Relaxed structures from a DFT study of SiF3N(CH3)2 adsorbed on Si-terminated C54-TiSi2(111)

They can include metastable forms and reference structures, such as a clean host or a free molecule. Learned potentials proposed many of the starting structures, and made any amorphous part.

A slab (C2F3H6NSi49Ti24), relaxed in rev-vdW-DF2 with the first 30 atoms held:
85
Lattice="11.8869 0 0 -3.2621 11.4608 0 0 0 25" pbc="T T F"
Si 0.07 2.651 6
Si 6.014 2.651 6
Si 2.945 6.471 6
Si 8.889 6.471 6
Si -0.123 10.292 6
Si 5.82 10.292 6
Si 3.042 1.896 6.934
Si 8.986 1.896 6.934
Si -0.026 5.716 6.934
Si 5.917 5.716 6.934
Si 2.849 9.536 6.934
Si 8.792 9.536 6.934
Ti 5.072 0.384 7.256
Ti 11.016 0.384 7.256
Ti 2.004 4.204 7.256
Ti 7.947 4.204 7.256
Ti -1.065 8.024 7.256
Ti 4.879 8.024 7.256
Ti -0.968 3.448 8.19
Ti 4.975 3.448 8.19
Ti 1.907 7.269 8.19
Ti 7.85 7.269 8.19
Ti -1.162 11.089 8.19
Ti 4.782 11.089 8.19
Si 1.062 1.936 8.512
Si 7.005 1.936 8.512
Si 3.937 5.757 8.512
Si 9.88 5.757 8.512
Si 0.868 9.577 8.512
Si 6.812 9.577 8.512
Si 3.998 1.21 9.459
Si 9.94 1.212 9.458
Si 0.929 5.03 9.459
Si 6.874 5.031 9.458
Si 3.803 8.85 9.456
Si -2.14 8.852 9.461
Si 2.921 3.453 9.736
Si 8.866 3.454 9.737
Si -0.148 7.272 9.737
Si 5.794 7.271 9.732
Si 2.727 11.094 9.733
Si 8.67 11.093 9.735
Si -0.048 2.705 10.537
Si 5.898 2.702 10.541
Si 2.826 6.522 10.541
Si 8.769 6.527 10.542
Si -0.242 10.343 10.542
Si 5.691 10.345 10.528
Ti 1.994 1.185 11.13
Ti 7.939 1.183 11.13
Ti -1.075 5.006 11.128
Ti 4.868 5.001 11.125
Ti 1.801 8.825 11.129
Ti 7.736 8.83 11.137
Ti 4.929 0.445 11.901
Ti 10.864 0.445 11.899
Ti 1.862 4.271 11.9
Ti 7.801 4.268 11.901
Ti -1.21 8.089 11.902
Ti 4.739 8.093 11.892
Si 3.812 2.749 12.262
Si 9.753 2.752 12.268
Si 0.744 6.573 12.265
Si 6.683 6.567 12.257
Si -2.326 10.394 12.26
Si 3.629 10.392 12.264
Si 0.2 2.607 12.894
Si 6.149 2.6 12.903
Si 3.084 6.431 12.9
Si 9.025 6.418 12.902
Si 0.009 10.247 12.902
Si 5.954 10.237 12.906
H 7.043 8.131 15.016
H 4.599 8.368 15.142
H 8.092 9.493 15.476
F 10.816 0.61 15.643
F 8.229 0.889 15.596
N 6.009 9.863 15.621
C 7.166 8.961 15.731
H 3.892 9.883 15.748
C 4.73 9.184 15.874
Si 9.434 0.02 16.145
H 7.256 8.539 16.747
H 4.695 8.753 16.89
F 9.416 0.181 17.727

A slab (C2F3H6NSi49Ti24), relaxed in rev-vdW-DF2 with the first 30 atoms held:
85
Lattice="11.8869 0 0 -3.2621 11.4608 0 0 0 25" pbc="T T F"
Si 0.07 2.651 6
Si 6.014 2.651 6
Si 2.945 6.471 6
Si 8.889 6.471 6
Si -0.123 10.292 6
Si 5.82 10.292 6
Si 3.042 1.896 6.934
Si 8.986 1.896 6.934
Si -0.026 5.716 6.934
Si 5.917 5.716 6.934
Si 2.849 9.536 6.934
Si 8.792 9.536 6.934
Ti 5.072 0.384 7.256
Ti 11.016 0.384 7.256
Ti 2.004 4.204 7.256
Ti 7.947 4.204 7.256
Ti -1.065 8.024 7.256
Ti 4.879 8.024 7.256
Ti -0.968 3.448 8.19
Ti 4.975 3.448 8.19
Ti 1.907 7.269 8.19
Ti 7.85 7.269 8.19
Ti -1.162 11.089 8.19
Ti 4.782 11.089 8.19
Si 1.062 1.936 8.512
Si 7.005 1.936 8.512
Si 3.937 5.757 8.512
Si 9.88 5.757 8.512
Si 0.868 9.577 8.512
Si 6.812 9.577 8.512
Si 3.997 1.212 9.461
Si 9.94 1.209 9.457
Si 0.928 5.032 9.458
Si 6.873 5.031 9.459
Si -2.138 8.851 9.459
Si 3.805 8.851 9.459
Si 2.92 3.453 9.734
Si 8.864 3.454 9.733
Si -0.146 7.275 9.737
Si 5.797 7.273 9.736
Si 2.727 11.092 9.737
Si 8.669 11.092 9.732
Si -0.06 2.705 10.527
Si 5.895 2.702 10.541
Si 2.827 6.526 10.537
Si 8.773 6.522 10.542
Si -0.243 10.348 10.543
Si 5.701 10.343 10.54
Ti 1.986 1.19 11.137
Ti 7.938 1.185 11.13
Ti -1.072 5.003 11.13
Ti 4.87 5.005 11.129
Ti 1.8 8.826 11.127
Ti 7.743 8.822 11.126
Ti 4.926 0.449 11.901
Ti 10.877 0.452 11.893
Ti 1.853 4.267 11.897
Ti 7.804 4.265 11.901
Ti -1.211 8.088 11.902
Ti 4.736 8.091 11.9
Si 3.81 2.754 12.259
Si 9.767 2.751 12.267
Si 0.741 6.573 12.267
Si 6.687 6.569 12.262
Si -2.328 10.387 12.258
Si 3.618 10.393 12.265
Si 0.206 2.599 12.904
Si 6.146 2.606 12.902
Si 3.075 6.426 12.894
Si 9.023 6.42 12.903
Si 0.015 10.236 12.902
Si 5.957 10.251 12.898
H 1.617 0.661 14.961
H 11.047 0.532 15.118
H 2.458 2.149 15.46
N 0.343 2.207 15.615
F -1.039 4.521 15.625
C 1.619 1.48 15.7
F 1.56 4.61 15.672
H 10.133 1.918 15.757
C 11.065 1.346 15.864
Si 0.276 3.823 16.164
H 1.773 1.047 16.704
H 11.103 0.896 16.872
F 0.236 3.958 17.748

A slab (C2F3H6NSi49Ti24), relaxed in rev-vdW-DF2 with the first 30 atoms held:
85
Lattice="11.8869 0 0 -3.2621 11.4608 0 0 0 25" pbc="T T F"
Si 0.07 2.651 6
Si 6.014 2.651 6
Si 2.945 6.471 6
Si 8.889 6.471 6
Si -0.123 10.292 6
Si 5.82 10.292 6
Si 3.042 1.896 6.934
Si 8.986 1.896 6.934
Si -0.026 5.716 6.934
Si 5.917 5.716 6.934
Si 2.849 9.536 6.934
Si 8.792 9.536 6.934
Ti 5.072 0.384 7.256
Ti 11.016 0.384 7.256
Ti 2.004 4.204 7.256
Ti 7.947 4.204 7.256
Ti -1.065 8.024 7.256
Ti 4.879 8.024 7.256
Ti -0.968 3.448 8.19
Ti 4.975 3.448 8.19
Ti 1.907 7.269 8.19
Ti 7.85 7.269 8.19
Ti -1.162 11.089 8.19
Ti 4.782 11.089 8.19
Si 1.062 1.936 8.512
Si 7.005 1.936 8.512
Si 3.937 5.757 8.512
Si 9.88 5.757 8.512
Si 0.868 9.577 8.512
Si 6.812 9.577 8.512
Si 3.998 1.211 9.459
Si 9.942 1.211 9.459
Si 0.928 5.03 9.457
Si 6.872 5.032 9.461
Si -2.139 8.852 9.458
Si 3.802 8.852 9.457
Si 2.92 3.453 9.734
Si 8.865 3.453 9.737
Si -0.149 7.274 9.732
Si 5.795 7.273 9.733
Si 2.727 11.095 9.736
Si 8.672 11.094 9.736
Si -0.05 2.702 10.537
Si 5.894 2.707 10.542
Si 2.816 6.525 10.53
Si 8.771 6.523 10.54
Si -0.24 10.343 10.541
Si 5.703 10.345 10.539
Ti 1.993 1.183 11.13
Ti 7.937 1.185 11.128
Ti -1.074 5.005 11.132
Ti 4.862 5.01 11.136
Ti 1.801 8.824 11.13
Ti 7.745 8.825 11.126
Ti 4.927 0.449 11.903
Ti 10.871 0.45 11.9
Ti 1.862 4.272 11.897
Ti 7.801 4.271 11.9
Ti -1.209 8.087 11.9
Ti 4.728 8.087 11.894
Si 3.81 2.751 12.26
Si 9.751 2.752 12.267
Si 0.757 6.573 12.26
Si 6.686 6.576 12.258
Si -2.327 10.39 12.263
Si 3.615 10.392 12.263
Si 0.2 2.612 12.895
Si 6.151 2.602 12.902
Si 3.082 6.425 12.908
Si 9.021 6.425 12.901
Si 0.009 10.243 12.902
Si 5.951 10.244 12.896
H 5.268 5.325 14.907
H 4.913 7.75 15.118
H 4.01 4.198 15.467
F 1.408 4.596 15.726
C 4.504 5.155 15.684
N 3.528 6.255 15.653
F 1 7.163 15.797
H 3.392 8.366 15.808
C 4.144 7.568 15.888
Si 1.955 5.985 16.256
H 5.011 5.09 16.664
H 4.625 7.618 16.881
F 1.872 5.933 17.843

A slab (C2F3H6NSi49Ti24), relaxed in rev-vdW-DF2 with the first 30 atoms held:
85
Lattice="11.8869 0 0 -3.2621 11.4608 0 0 0 25" pbc="T T F"
Si 0.07 2.651 6
Si 6.014 2.651 6
Si 2.945 6.471 6
Si 8.889 6.471 6
Si -0.123 10.292 6
Si 5.82 10.292 6
Si 3.042 1.896 6.934
Si 8.986 1.896 6.934
Si -0.026 5.716 6.934
Si 5.917 5.716 6.934
Si 2.849 9.536 6.934
Si 8.792 9.536 6.934
Ti 5.072 0.384 7.256
Ti 11.016 0.384 7.256
Ti 2.004 4.204 7.256
Ti 7.947 4.204 7.256
Ti -1.065 8.024 7.256
Ti 4.879 8.024 7.256
Ti -0.968 3.448 8.19
Ti 4.975 3.448 8.19
Ti 1.907 7.269 8.19
Ti 7.85 7.269 8.19
Ti -1.162 11.089 8.19
Ti 4.782 11.089 8.19
Si 1.062 1.936 8.512
Si 7.005 1.936 8.512
Si 3.937 5.757 8.512
Si 9.88 5.757 8.512
Si 0.868 9.577 8.512
Si 6.812 9.577 8.512
Si 3.998 1.21 9.459
Si 9.94 1.212 9.458
Si 0.93 5.03 9.459
Si 6.874 5.031 9.458
Si 3.803 8.85 9.457
Si -2.14 8.852 9.461
Si 2.922 3.453 9.736
Si 8.866 3.454 9.737
Si -0.148 7.272 9.737
Si 5.795 7.271 9.732
Si 2.727 11.094 9.733
Si 8.67 11.093 9.734
Si -0.048 2.705 10.537
Si 5.898 2.702 10.542
Si 2.826 6.522 10.54
Si 8.769 6.528 10.543
Si -0.242 10.342 10.541
Si 5.69 10.346 10.527
Ti 1.995 1.184 11.129
Ti 7.939 1.183 11.13
Ti -1.075 5.006 11.127
Ti 4.868 5.001 11.126
Ti 1.801 8.825 11.13
Ti 7.736 8.83 11.137
Ti 4.929 0.445 11.901
Ti 10.864 0.446 11.897
Ti 1.861 4.271 11.9
Ti 7.801 4.267 11.902
Ti -1.21 8.089 11.901
Ti 4.74 8.093 11.893
Si 3.813 2.749 12.262
Si 9.754 2.752 12.267
Si 0.743 6.573 12.265
Si 6.685 6.567 12.258
Si -2.327 10.394 12.259
Si 3.631 10.392 12.267
Si 0.2 2.606 12.894
Si 6.149 2.599 12.903
Si 3.083 6.43 12.898
Si 9.028 6.415 12.902
Si 0.009 10.246 12.902
Si 5.958 10.238 12.905
H 7.391 8.305 14.946
H 4.934 8.155 15.109
H 8.22 9.796 15.452
F 7.969 0.683 15.63
N 6.105 9.838 15.61
F 10.568 0.788 15.679
C 7.387 9.12 15.689
H 4.011 9.532 15.755
C 4.948 8.967 15.858
Si 6.027 11.451 16.166
H 7.545 8.683 16.691
H 4.991 8.514 16.864
F 9.247 0.116 17.751

A slab (C2F3H6NSi49Ti24), relaxed in rev-vdW-DF2 with the first 30 atoms held:
85
Lattice="11.8869 0 0 -3.2621 11.4608 0 0 0 25" pbc="T T F"
Si 0.07 2.651 6
Si 6.014 2.651 6
Si 2.945 6.471 6
Si 8.889 6.471 6
Si -0.123 10.292 6
Si 5.82 10.292 6
Si 3.042 1.896 6.934
Si 8.986 1.896 6.934
Si -0.026 5.716 6.934
Si 5.917 5.716 6.934
Si 2.849 9.536 6.934
Si 8.792 9.536 6.934
Ti 5.072 0.384 7.256
Ti 11.016 0.384 7.256
Ti 2.004 4.204 7.256
Ti 7.947 4.204 7.256
Ti -1.065 8.024 7.256
Ti 4.879 8.024 7.256
Ti -0.968 3.448 8.19
Ti 4.975 3.448 8.19
Ti 1.907 7.269 8.19
Ti 7.85 7.269 8.19
Ti -1.162 11.089 8.19
Ti 4.782 11.089 8.19
Si 1.062 1.936 8.512
Si 7.005 1.936 8.512
Si 3.937 5.757 8.512
Si 9.88 5.757 8.512
Si 0.868 9.577 8.512
Si 6.812 9.577 8.512
Si 3.998 1.211 9.458
Si 9.94 1.211 9.457
Si 0.93 5.031 9.459
Si 6.873 5.031 9.459
Si 3.803 8.85 9.457
Si -2.14 8.852 9.461
Si 2.922 3.453 9.736
Si 8.864 3.454 9.737
Si -0.147 7.273 9.737
Si 5.795 7.272 9.734
Si 2.726 11.094 9.732
Si 8.67 11.093 9.732
Si -0.047 2.705 10.539
Si 5.897 2.702 10.542
Si 2.825 6.522 10.538
Si 8.769 6.527 10.542
Si -0.241 10.343 10.541
Si 5.691 10.345 10.53
Ti 1.995 1.185 11.126
Ti 7.939 1.183 11.13
Ti -1.075 5.005 11.128
Ti 4.867 5.003 11.129
Ti 1.801 8.825 11.131
Ti 7.737 8.83 11.136
Ti 4.927 0.446 11.9
Ti 10.866 0.446 11.894
Ti 1.859 4.271 11.9
Ti 7.801 4.269 11.903
Ti -1.211 8.09 11.9
Ti 4.737 8.093 11.896
Si 3.811 2.749 12.263
Si 9.752 2.752 12.264
Si 0.74 6.572 12.267
Si 6.686 6.571 12.258
Si -2.325 10.396 12.258
Si 3.63 10.393 12.26
Si 0.202 2.604 12.896
Si 6.147 2.601 12.902
Si 3.076 6.433 12.896
Si 9.026 6.42 12.902
Si 0.01 10.243 12.902
Si 5.956 10.248 12.906
H 8.043 8.972 14.916
H 7.92 11.423 15.1
H 6.683 7.976 15.486
F 4.128 8.632 15.737
C 7.268 8.882 15.695
N 6.403 10.071 15.658
H 9.735 0.725 15.8
F 3.978 11.227 15.792
C 7.145 11.32 15.878
Si 4.811 9.962 16.259
H 7.768 8.775 16.674
H 7.638 11.329 16.866
F 4.72 9.928 17.847
